Relaxed point defects in Ca4Zr3O10 (Pbca)

Each is one defect in a periodic cell, named by the atoms that it adds and removes. Nearby atoms may have rearranged, and its site needn't be the most stable one. Unless it was free, the lattice is the bulk crystal's, which may come from another functional.

One Ca vacancy (Ca63O160Zr48, charge -1, atomic moments summing to 0.8 μB), loosely relaxed in r2SCAN:
271
Lattice="0 11.5823 0 -11.2293 5.7911 0 0 0 27.8279" pbc="T T T"
Zr -2.814 2.899 -0.002
Zr -5.611 5.788 0.003
Zr -8.426 8.677 0.022
Zr -2.81 8.69 0.003
Zr -5.62 11.578 0.009
Zr -8.418 14.474 0.013
Zr -11.224 17.35 -0.002
O -1.123 1.713 0.438
O -7.293 4.61 0.483
O -1.686 4.609 0.464
O -6.741 7.503 0.482
O -1.133 7.504 0.47
O -7.301 10.393 0.475
O -1.68 10.4 0.48
O -6.739 13.291 0.493
O -3.409 2.651 2.001
Ca -5.682 3.197 1.978
Ca -0.07 3.193 1.955
O -10.619 5.544 2.004
O -5.006 5.557 2
Ca -8.348 6.084 1.982
Ca -2.731 6.094 1.969
O -9.03 8.435 2.009
O -3.411 8.444 2.008
Ca -5.678 8.987 1.975
Ca -0.068 8.977 1.974
O -10.63 11.338 2.012
O -5.008 11.342 2.008
Ca -8.361 11.883 1.967
Ca -2.737 11.881 1.974
O -9.026 14.243 2.015
O -1.089 1.768 3.564
O -7.325 4.664 3.581
O -1.717 4.665 3.575
O -6.705 7.562 3.577
O -1.091 7.56 3.576
O -7.331 10.456 3.572
O -1.713 10.455 3.575
O -6.703 13.355 3.582
Zr -2.807 2.883 4.012
Zr -5.609 5.782 4.016
Zr -8.423 8.675 4.02
Zr -2.809 8.675 4.016
Zr -11.226 11.568 4.015
Zr -5.614 11.572 4.015
Zr -8.423 14.465 4.021
Zr -11.225 17.361 4.014
O -4.494 4.076 4.455
O -9.54 6.973 4.464
O -3.925 6.974 4.467
O -10.105 9.87 4.468
O -4.494 9.869 4.462
O -9.542 12.765 4.467
O -3.925 12.763 4.457
O -10.106 15.662 4.469
Ca -0.031 2.56 5.819
Ca -8.389 5.454 5.821
Ca -2.775 5.453 5.82
Ca -0.031 8.349 5.821
Ca -5.642 8.351 5.82
Ca -8.391 11.246 5.822
Ca -2.777 11.247 5.819
Ca -5.643 14.143 5.819
O -2.24 3.151 5.985
O -6.181 6.05 5.988
O -0.571 6.05 5.991
O -7.849 8.946 5.99
O -2.237 8.948 5.99
O -6.183 11.842 5.989
O -0.571 11.845 5.986
O -7.849 14.739 5.994
O -5.046 3.151 7.925
O -8.988 6.043 7.925
O -3.374 6.049 7.924
O -10.66 8.942 7.919
O -5.048 8.941 7.925
O -8.987 11.841 7.925
O -3.375 11.836 7.924
O -10.663 14.732 7.928
Ca -2.836 2.557 8.082
Ca -5.583 5.452 8.084
Ca -8.452 8.348 8.084
Ca -2.837 8.35 8.084
Ca -11.197 11.244 8.084
Ca -5.584 11.243 8.083
Ca -8.451 14.142 8.085
Ca -11.199 17.034 8.08
O -1.115 1.171 9.45
O -7.305 4.066 9.46
O -1.69 4.069 9.451
O -6.728 6.961 9.46
O -1.111 6.961 9.464
O -7.307 9.857 9.459
O -1.692 9.857 9.46
O -6.726 12.753 9.46
Zr -0.002 2.88 9.89
Zr -8.42 5.776 9.895
Zr -2.803 5.777 9.892
Zr -5.617 8.672 9.893
Zr -0.001 8.675 9.898
Zr -8.418 11.569 9.894
Zr -2.805 11.568 9.894
Zr -5.615 14.464 9.895
O -4.514 4.653 10.34
O -3.905 7.55 10.34
O -9.517 7.55 10.335
O -10.129 10.444 10.336
O -4.517 10.444 10.339
O -9.518 13.341 10.345
O -3.902 13.341 10.341
O -10.131 16.237 10.346
O -0.605 2.654 11.896
Ca -2.872 3.194 11.927
O -7.813 5.544 11.909
O -2.203 5.55 11.907
Ca -11.164 6.09 11.933
Ca -5.542 6.089 11.921
O -6.224 8.442 11.908
O -0.605 8.444 11.914
Ca -8.493 8.987 11.918
Ca -2.875 8.984 11.922
O -7.813 11.341 11.908
O -2.205 11.335 11.907
Ca -11.161 11.88 11.917
Ca -5.543 11.882 11.922
O -6.218 14.235 11.909
Ca -8.488 14.774 11.928
O -4.496 4.619 13.443
O -9.541 7.508 13.431
O -3.932 7.513 13.434
O -10.105 10.413 13.424
O -4.497 10.409 13.437
O -9.541 13.308 13.448
O -3.928 13.305 13.44
O -10.111 16.2 13.452
Zr -8.42 5.789 13.903
Zr -2.81 5.79 13.905
Zr -11.225 8.686 13.899
Zr -5.616 8.684 13.901
Zr 0 8.679 13.912
Zr -8.422 11.577 13.904
Zr -2.809 11.579 13.905
Zr -5.612 14.475 13.907
O -1.112 1.153 14.326
O -1.697 4.052 14.341
O -7.306 4.052 14.352
O -1.116 6.947 14.361
O -6.732 6.952 14.362
O -7.31 9.845 14.356
O -1.694 9.845 14.36
O -6.728 12.741 14.352
Ca -2.729 2.596 15.893
O -5.008 3.129 15.895
Ca -5.687 5.484 15.903
Ca -0.071 5.482 15.904
O -9.021 6.015 15.891
O -3.419 6.036 15.888
Ca -8.36 8.38 15.899
Ca -2.731 8.385 15.908
O -10.614 8.931 15.856
O -5.004 8.931 15.883
Ca -5.68 11.286 15.892
Ca -0.069 11.275 15.878
O -9.023 11.831 15.891
O -3.416 11.829 15.889
Ca -8.357 14.183 15.891
O -10.634 14.713 15.904
O -1.11 1.141 17.4
O -1.698 4.061 17.45
O -7.323 4.027 17.466
O -6.711 6.931 17.473
O -1.108 6.933 17.466
O -7.322 9.831 17.463
O -1.708 9.832 17.479
O -6.702 12.723 17.471
Zr -5.593 2.912 17.927
Zr 0 2.896 17.91
Zr -8.431 5.796 17.915
Zr -2.822 5.8 17.91
Zr -5.602 8.707 17.897
Zr -0.006 8.697 17.939
Zr -8.425 11.608 17.909
Zr -2.799 11.611 17.913
O -4.536 4.657 18.313
O -9.501 7.529 18.295
O -3.907 7.541 18.326
O -10.101 10.415 18.31
O -4.505 10.434 18.317
O -9.531 13.315 18.338
O -3.889 13.34 18.354
O -10.129 16.213 18.363
Ca -5.656 6.148 19.726
Ca -0.059 6.052 19.732
Ca -8.388 9.029 19.669
Ca -2.783 9.037 19.742
Ca -5.646 11.909 19.724
Ca -8.384 14.811 19.707
Ca -0.033 0.37 19.797
O -0.535 2.612 19.799
Ca -2.685 3.225 19.804
O -7.859 5.525 19.886
O -2.294 5.55 19.892
O -0.577 8.405 19.895
O -6.152 8.465 19.865
O -7.868 11.325 19.889
O -2.26 11.352 19.893
O -6.177 14.213 19.889
O -8.479 8.285 21.831
O -3.404 8.43 21.841
O -5.088 11.326 21.844
O -10.66 17.024 21.844
O -3.422 2.651 21.852
O -5.115 5.558 21.855
O -10.66 11.686 21.857
O -8.884 14.317 21.856
Ca -5.618 3.217 22.009
Ca -8.455 5.961 22.028
Ca -2.88 6.145 21.998
Ca -5.643 9.031 21.996
Ca -2.862 11.931 22.014
Ca -8.424 11.991 21.996
Ca -11.149 14.671 22.021
O -6.768 7.544 23.417
O -7.368 10.441 23.425
O -1.723 10.412 23.381
O -6.74 13.307 23.407
O -1.219 1.639 23.467
O -7.317 4.63 23.486
O -1.834 4.76 23.529
O -1.138 7.537 23.495
Zr -0.029 0.015 23.77
Zr -2.75 2.93 23.767
Zr -0.018 5.727 23.751
Zr -2.817 8.708 23.809
Zr -5.633 11.592 23.832
Zr -5.602 5.759 23.855
Zr -8.483 8.727 23.912
Zr -8.426 14.473 23.876
O -9.549 6.954 24.239
O -4.545 4.037 24.269
O -3.955 6.959 24.281
O -4.543 9.835 24.273
O -9.55 12.756 24.29
O -3.962 12.755 24.273
O -10.123 15.624 24.283
O -10.095 9.883 24.384
O -2.23 3.125 25.841
Ca -8.51 5.485 25.816
Ca -2.825 5.505 25.795
O -6.244 6.068 25.845
Ca -5.529 8.393 25.85
O -2.24 8.952 25.846
Ca -8.519 11.306 25.838
Ca -2.857 11.325 25.808
O -0.57 11.784 25.843
Ca -11.196 14.153 25.787
Ca -5.509 14.154 25.825
O -0.564 6.031 25.856
Ca -11.203 8.363 25.861
O -7.807 8.911 25.851
O -6.234 11.814 25.857
O -7.791 14.714 25.872
O -4.52 4.04 27.393
O -9.527 6.934 27.381
O -3.917 6.942 27.381
O -10.131 9.813 27.42
O -4.522 9.828 27.419
O -9.51 12.715 27.434
O -3.924 12.731 27.383
O -10.122 15.607 27.388
Zr -0.001 5.79 27.823

One Zr vacancy (Ca64O160Zr47, charge -4), relaxed in r2SCAN:
271
Lattice="0 11.5823 0 -11.2293 5.7911 0 0 0 27.8279" pbc="T T T"
Zr -2.836 2.955 0.043
Zr 0 5.791 -0.001
Zr -2.855 8.675 0.003
Zr -5.57 11.574 0.035
O -7.295 4.584 0.435
O -1.783 4.755 0.365
O -1.091 7.565 0.362
O -1.9 10.357 0.393
O -1.216 1.909 0.489
O -6.657 7.563 0.457
O -7.256 10.449 0.525
O -6.684 13.281 0.504
Ca -0.019 9.41 1.439
Ca -8.572 6.061 1.719
Ca -2.461 11.951 1.846
Ca -8.378 11.899 1.947
O -3.47 2.735 2.037
Ca -5.739 3.232 1.972
O -5.038 5.562 1.992
Ca -2.771 6.093 1.989
O -3.455 8.381 2
Ca -11.214 8.887 1.972
Ca -5.698 9.018 1.985
O -10.665 11.31 2.006
O -4.912 11.365 2.022
O -9.023 14.303 1.997
O -8.941 8.461 2.052
O -10.682 5.66 2.212
O -1.117 1.838 3.635
O -7.382 4.74 3.568
O -1.742 4.718 3.6
O -1.115 7.582 3.596
O -7.324 10.521 3.594
O -6.732 13.405 3.602
O -6.657 7.657 3.66
O -1.766 10.533 3.657
Zr -2.839 2.923 4.017
Zr -5.644 5.831 3.978
Zr -0.011 5.822 3.979
Zr -8.417 8.692 4.044
Zr -2.79 8.722 3.956
Zr -5.585 11.616 3.979
Zr -8.477 14.533 3.983
Zr -11.221 5.798 4.077
O -4.517 4.15 4.484
O -3.949 7.025 4.455
O -10.084 9.935 4.483
O -4.491 9.922 4.479
O -9.574 12.829 4.464
O -9.583 7.084 4.626
O -3.968 12.854 4.558
O -10.076 15.747 4.667
Ca -0.067 2.622 5.796
Ca -8.379 5.476 5.81
Ca -2.785 5.523 5.775
Ca -5.614 8.383 5.788
Ca -0.062 8.357 5.792
Ca -8.373 11.306 5.762
Ca -2.807 11.256 5.802
Ca -5.662 14.174 5.789
O -2.263 3.252 6.015
O -6.184 6.085 6.006
O -0.564 6.067 6.003
O -2.268 8.939 5.999
O -7.802 9.033 6.029
O -6.177 11.877 5.998
O -7.838 14.758 6.003
O -0.672 0.366 6.097
O -3.369 6.052 7.947
O -8.974 11.833 7.939
O -10.685 14.713 7.947
Ca -2.831 2.547 8.04
O -5.052 3.143 7.95
O -8.977 6.039 7.954
Ca -8.449 8.356 8.045
O -10.668 8.942 7.951
O -5.049 8.936 7.957
Ca -5.615 11.235 8.048
O -3.401 11.822 7.965
Ca -5.584 5.453 8.057
Ca -2.834 8.355 8.072
Ca -11.198 11.247 8.058
Ca -8.456 14.147 8.051
Ca -11.203 17.042 8.064
O -1.108 1.148 9.506
O -7.322 4.042 9.494
O -1.712 4.038 9.492
O -6.712 6.937 9.499
O -1.101 6.936 9.501
O -7.325 9.832 9.499
O -1.708 9.836 9.508
O -6.717 12.729 9.498
Zr -0.003 2.878 9.897
Zr -8.418 5.776 9.901
Zr -2.808 5.77 9.896
Zr -5.615 8.67 9.903
Zr -0.001 8.67 9.902
Zr -8.424 11.566 9.895
Zr -2.818 11.566 9.901
Zr -5.614 14.459 9.896
O -4.512 4.637 10.372
O -9.53 7.531 10.373
O -3.911 7.531 10.376
O -10.128 10.431 10.369
O -4.511 10.421 10.39
O -9.528 13.323 10.372
O -3.916 13.323 10.384
O -10.122 16.216 10.373
O -0.607 2.656 11.93
Ca -2.875 3.198 11.92
O -7.811 5.545 11.929
O -2.201 5.545 11.929
Ca -11.163 6.095 11.916
Ca -5.544 6.095 11.92
O -6.226 8.442 11.932
O -0.61 8.441 11.931
Ca -8.492 8.991 11.917
Ca -2.876 8.992 11.92
O -7.817 11.338 11.927
O -2.2 11.338 11.935
Ca -11.162 11.886 11.918
Ca -5.549 11.887 11.924
O -6.223 14.236 11.93
Ca -8.489 14.781 11.919
O -4.502 4.631 13.461
O -9.535 7.525 13.455
O -3.919 7.525 13.46
O -10.117 10.421 13.457
O -4.503 10.422 13.463
O -9.535 13.316 13.458
O -3.918 13.318 13.462
O -10.117 16.211 13.456
Zr -5.614 2.895 13.914
Zr 0 2.894 13.915
Zr -8.422 5.79 13.913
Zr -2.806 5.791 13.915
Zr -5.614 8.686 13.914
Zr 0 8.686 13.914
Zr -8.423 11.581 13.914
Zr -2.807 11.581 13.916
O -1.112 1.161 14.372
O -7.31 4.055 14.365
O -1.694 4.056 14.37
O -6.726 6.95 14.365
O -1.112 6.951 14.371
O -7.309 9.847 14.368
O -1.694 9.847 14.373
O -6.727 12.742 14.367
Ca -2.74 2.591 15.909
O -5.006 3.136 15.898
Ca -5.68 5.484 15.904
Ca -0.067 5.486 15.91
O -9.029 6.034 15.894
O -3.412 6.033 15.901
Ca -8.353 8.38 15.908
Ca -2.737 8.381 15.911
O -10.619 8.931 15.897
O -5.003 8.93 15.897
Ca -5.684 11.277 15.908
Ca -0.066 11.277 15.912
O -9.028 11.827 15.899
O -3.418 11.827 15.899
Ca -8.353 14.174 15.907
O -10.621 14.716 15.898
O -7.312 4.049 17.444
O -6.718 6.95 17.437
O -1.107 1.156 17.455
O -1.701 4.049 17.456
O -1.101 6.941 17.459
O -7.317 9.841 17.452
O -1.699 9.841 17.454
O -6.717 12.735 17.456
Zr -5.615 2.913 17.932
Zr -8.411 5.806 17.927
Zr -2.805 5.806 17.933
Zr -11.227 8.702 17.926
Zr -5.614 8.702 17.925
Zr -8.421 11.602 17.932
Zr -2.81 11.596 17.927
Zr -11.226 14.494 17.931
O -4.511 4.642 18.33
O -9.521 7.535 18.321
O -3.905 7.54 18.329
O -10.127 10.435 18.327
O -4.517 10.435 18.329
O -9.517 13.333 18.336
O -3.908 13.329 18.334
O -10.12 16.223 18.322
Ca -0.026 0.329 19.763
Ca -2.774 3.225 19.777
Ca -5.613 6.137 19.779
Ca -0.03 6.125 19.769
Ca -8.395 9.017 19.755
Ca -2.78 9.016 19.782
Ca -5.644 11.919 19.77
Ca -8.398 14.825 19.787
O -0.544 2.659 19.88
O -7.827 5.55 19.863
O -2.254 5.539 19.888
O -6.18 8.436 19.871
O -0.561 8.43 19.876
O -7.859 11.32 19.88
O -2.252 11.333 19.874
O -6.177 14.229 19.877
O -10.557 17.006 21.73
O -3.392 2.614 21.824
O -5.051 5.495 21.829
O -3.426 8.34 21.798
O -8.961 8.433 21.827
O -10.664 11.304 21.824
O -5.045 11.287 21.821
O -8.966 14.119 21.813
Ca -5.568 3.198 22.038
Ca -8.421 6.116 22.025
Ca -11.167 9.014 22.035
Ca -5.615 8.99 22.039
Ca -2.85 11.896 22.017
Ca -11.162 14.75 22.031
Ca -2.856 6.067 22.065
Ca -8.443 11.849 22.052
O -1.153 1.625 23.16
O -1.645 10.288 23.202
O -7.261 4.517 23.268
O -6.738 7.45 23.347
O -1.146 7.436 23.345
O -6.713 13.221 23.342
O -1.655 4.542 23.362
O -7.28 10.346 23.372
Zr -0.007 11.574 23.749
Zr -2.753 2.839 23.842
Zr -5.644 5.755 23.847
Zr -2.812 8.681 23.783
Zr -11.218 11.549 23.847
Zr -5.585 11.541 23.849
Zr -8.39 14.449 23.81
Zr -8.439 8.65 23.87
O -4.497 3.967 24.225
O -9.462 6.839 24.169
O -3.905 6.851 24.233
O -4.572 9.714 24.166
O -10.115 9.788 24.231
O -9.487 12.654 24.227
O -10.113 15.533 24.192
O -3.846 12.631 24.259
O -0.543 11.713 25.615
O -2.206 3.068 25.83
O -6.317 6.008 25.804
O -0.565 6.061 25.821
Ca -5.531 8.354 25.842
O -2.287 8.912 25.775
O -7.774 8.991 25.826
Ca -8.459 11.279 25.838
O -6.192 11.81 25.835
O -7.759 14.637 25.789
Ca -2.851 5.473 25.88
Ca -0.014 8.483 25.854
Ca -5.489 14.139 25.855
Ca -8.772 5.421 25.982
Ca -2.653 11.313 26.111
Ca -11.21 7.965 26.385
O -4.545 4.091 27.322
O -3.973 6.924 27.302
O -10.014 15.462 27.337
O -9.33 7.016 27.435
O -4.573 9.808 27.371
O -3.934 12.788 27.392
O -10.137 9.808 27.464
O -9.447 12.617 27.461
Zr -5.659 5.797 27.791
Zr -8.374 8.697 27.823
Zr -8.393 14.417 27.783

One Zr vacancy (Ca64O160Zr47, charge -3, atomic moments summing to 0.9 μB), relaxed in r2SCAN:
271
Lattice="0 11.5823 0 -11.2293 5.7911 0 0 0 27.8279" pbc="T T T"
Zr -2.829 2.955 0.045
Zr 0.001 5.791 0
Zr -8.374 8.709 0.011
Zr -5.571 11.58 0.038
O -7.296 4.589 0.432
O -1.78 4.754 0.372
O -1.095 7.563 0.362
O -1.886 10.365 0.385
O -1.206 1.914 0.486
O -6.666 7.558 0.458
O -7.259 10.438 0.53
O -6.688 13.279 0.507
Ca -0.017 9.36 1.468
Ca -8.528 6.069 1.747
Ca -2.486 11.961 1.845
O -3.467 2.729 2.036
Ca -5.733 3.232 1.974
O -5.035 5.565 1.986
Ca -2.768 6.094 1.995
O -3.443 8.394 1.991
O -8.951 8.457 2.048
Ca -11.224 8.905 1.977
Ca -5.689 9.016 1.99
O -10.663 11.316 2.003
O -4.915 11.362 2.02
Ca -8.38 11.9 1.955
O -9.025 14.299 1.993
O -10.687 5.67 2.175
O -1.115 1.83 3.624
O -7.376 4.734 3.556
O -1.741 4.712 3.599
O -6.665 7.646 3.648
O -1.107 7.588 3.579
O -7.324 10.513 3.591
O -1.765 10.539 3.641
O -6.73 13.399 3.594
Zr -2.842 2.921 4.02
Zr -5.64 5.828 3.978
Zr -0.012 5.824 3.979
Zr -8.418 8.695 4.041
Zr -2.784 8.719 3.958
Zr -5.588 11.612 3.982
Zr -8.464 14.524 3.977
Zr -0.017 0.021 4.088
O -3.941 7.019 4.442
O -4.52 4.139 4.474
O -10.087 9.931 4.472
O -4.492 9.913 4.472
O -9.567 12.824 4.455
O -9.592 7.073 4.602
O -3.968 12.847 4.551
O -10.087 15.754 4.601
Ca -0.062 2.637 5.797
Ca -8.38 5.478 5.805
Ca -2.784 5.519 5.782
Ca -5.618 8.378 5.792
Ca -0.05 8.36 5.79
Ca -8.377 11.302 5.771
Ca -2.828 11.25 5.805
Ca -5.665 14.172 5.794
O -2.261 3.241 6.009
O -6.182 6.077 5.996
O -0.564 6.07 5.995
O -2.257 8.944 5.988
O -7.812 9.019 6.02
O -6.178 11.872 5.993
O -7.854 14.76 5.99
O -0.664 0.35 6.068
O -5.059 3.148 7.942
O -8.983 6.042 7.941
O -3.372 6.053 7.939
O -10.669 8.947 7.941
O -5.045 8.942 7.946
O -8.977 11.84 7.933
O -10.683 14.723 7.936
Ca -2.839 2.556 8.049
O -3.395 11.83 7.953
Ca -5.585 5.456 8.06
Ca -8.452 8.359 8.053
Ca -2.832 8.356 8.071
Ca -5.612 11.241 8.056
Ca -11.198 11.252 8.062
Ca -8.457 14.152 8.056
Ca -11.203 17.042 8.074
O -1.11 1.157 9.491
O -1.71 4.048 9.483
O -7.322 4.05 9.487
O -6.718 6.947 9.484
O -1.106 6.946 9.488
O -7.321 9.841 9.489
O -1.704 9.846 9.492
O -6.721 12.737 9.49
Zr -0.005 2.883 9.893
Zr -8.419 5.779 9.896
Zr -2.809 5.775 9.893
Zr -5.615 8.673 9.897
Zr -0.004 8.672 9.897
Zr -8.424 11.569 9.892
Zr -2.816 11.57 9.898
Zr -5.618 14.463 9.895
O -4.515 4.644 10.362
O -9.528 7.539 10.361
O -3.911 7.538 10.366
O -10.131 10.438 10.36
O -4.513 10.43 10.377
O -9.527 13.331 10.361
O -3.914 13.331 10.371
O -10.128 16.225 10.358
O -0.605 2.657 11.925
Ca -2.875 3.198 11.921
O -7.817 5.548 11.923
O -2.204 5.547 11.925
Ca -11.162 6.094 11.917
Ca -5.546 6.093 11.921
O -6.222 8.443 11.926
O -0.607 8.444 11.925
Ca -8.491 8.99 11.917
Ca -2.877 8.991 11.92
O -7.82 11.34 11.924
O -2.203 11.34 11.929
Ca -11.163 11.884 11.92
Ca -5.55 11.886 11.924
O -6.221 14.237 11.926
Ca -8.489 14.78 11.918
O -4.501 4.629 13.46
O -9.536 7.524 13.455
O -3.921 7.524 13.459
O -10.116 10.42 13.458
O -4.501 10.42 13.462
O -9.536 13.315 13.457
O -3.921 13.316 13.46
O -10.116 16.21 13.455
Zr -5.615 2.895 13.914
Zr 0 2.894 13.914
Zr -8.422 5.79 13.913
Zr -2.806 5.791 13.914
Zr -5.614 8.686 13.914
Zr 0 8.686 13.913
Zr -8.423 11.581 13.914
Zr -2.807 11.582 13.915
O -1.113 1.162 14.372
O -7.308 4.056 14.366
O -1.693 4.057 14.371
O -6.728 6.952 14.365
O -1.113 6.952 14.369
O -7.308 9.848 14.368
O -1.692 9.848 14.372
O -6.728 12.743 14.367
Ca -2.739 2.591 15.909
O -5.007 3.135 15.901
Ca -5.679 5.486 15.903
Ca -0.066 5.488 15.907
O -9.027 6.032 15.899
O -3.409 6.032 15.904
Ca -8.352 8.381 15.907
Ca -2.738 8.382 15.91
O -10.621 8.928 15.902
O -5.006 8.929 15.901
Ca -5.683 11.279 15.906
Ca -0.066 11.278 15.91
O -9.026 11.825 15.903
O -3.413 11.824 15.904
Ca -8.353 14.174 15.906
O -10.624 14.715 15.902
O -6.716 6.942 17.449
O -1.102 1.147 17.468
O -7.314 4.042 17.455
O -1.702 4.042 17.466
O -1.098 6.934 17.467
O -7.318 9.834 17.461
O -1.7 9.833 17.465
O -6.714 12.728 17.465
Zr -5.612 2.909 17.933
Zr -8.412 5.802 17.929
Zr -2.805 5.803 17.935
Zr -11.225 8.7 17.93
Zr -5.614 8.699 17.93
Zr -8.42 11.597 17.934
Zr -2.809 11.593 17.931
Zr -11.224 14.49 17.934
O -4.508 4.635 18.338
O -9.525 7.526 18.334
O -3.908 7.531 18.338
O -10.123 10.426 18.339
O -4.511 10.425 18.343
O -9.519 13.324 18.344
O -3.908 13.321 18.341
O -10.118 16.215 18.335
Ca -0.025 0.329 19.753
Ca -2.773 3.221 19.771
Ca -5.617 6.131 19.772
Ca -0.03 6.121 19.766
Ca -8.397 9.015 19.756
Ca -2.777 9.014 19.774
Ca -5.643 11.917 19.767
Ca -8.391 14.817 19.778
O -0.546 2.65 19.89
O -7.833 5.542 19.873
O -2.251 5.533 19.895
O -6.183 8.43 19.881
O -0.56 8.425 19.886
O -7.856 11.318 19.888
O -2.246 11.33 19.885
O -6.171 14.224 19.885
O -3.378 2.613 21.836
O -5.05 5.501 21.835
O -8.971 8.429 21.839
O -3.417 8.353 21.807
O -10.664 11.302 21.832
O -5.046 11.294 21.831
O -8.968 14.131 21.818
O -10.565 17.021 21.757
Ca -5.565 3.2 22.033
Ca -8.403 6.12 22.022
Ca -11.178 9.013 22.035
Ca -5.612 8.994 22.035
Ca -8.443 11.854 22.046
Ca -2.849 11.894 22.021
Ca -11.167 14.738 22.03
Ca -2.852 6.071 22.057
O -1.144 1.62 23.217
O -1.638 10.299 23.226
O -7.26 4.524 23.275
O -1.661 4.548 23.372
O -1.142 7.441 23.356
O -6.737 7.458 23.355
O -7.288 10.352 23.387
O -6.708 13.233 23.354
Zr -11.215 17.354 23.742
Zr -2.764 2.847 23.848
Zr -5.641 5.76 23.845
Zr -2.812 8.678 23.786
Zr -11.217 11.548 23.847
Zr -5.587 11.543 23.849
Zr -8.387 14.451 23.808
Zr -8.445 8.652 23.868
O -4.499 3.972 24.233
O -9.463 6.835 24.185
O -3.904 6.859 24.237
O -4.566 9.724 24.178
O -10.122 9.784 24.249
O -9.488 12.66 24.229
O -10.112 15.542 24.202
O -3.852 12.637 24.272
O -0.537 11.706 25.648
O -2.205 3.072 25.834
O -6.314 6.01 25.807
O -0.566 6.056 25.825
Ca -5.54 8.355 25.837
Ca -0.006 8.468 25.85
O -2.279 8.917 25.78
O -7.788 8.974 25.838
Ca -8.461 11.276 25.83
O -6.193 11.806 25.842
O -7.761 14.643 25.792
Ca -2.849 5.471 25.871
Ca -5.495 14.139 25.852
Ca -8.75 5.41 25.983
Ca -2.69 11.307 26.088
Ca -11.213 8.014 26.358
O -4.541 4.09 27.322
O -3.97 6.932 27.298
O -10.024 15.455 27.342
O -9.347 7.004 27.45
O -4.565 9.811 27.372
O -3.932 12.781 27.399
O -10.134 9.808 27.466
O -9.446 12.615 27.456
Zr -5.657 5.79 27.789
Zr -2.854 8.663 27.819
Zr -8.399 14.416 27.782
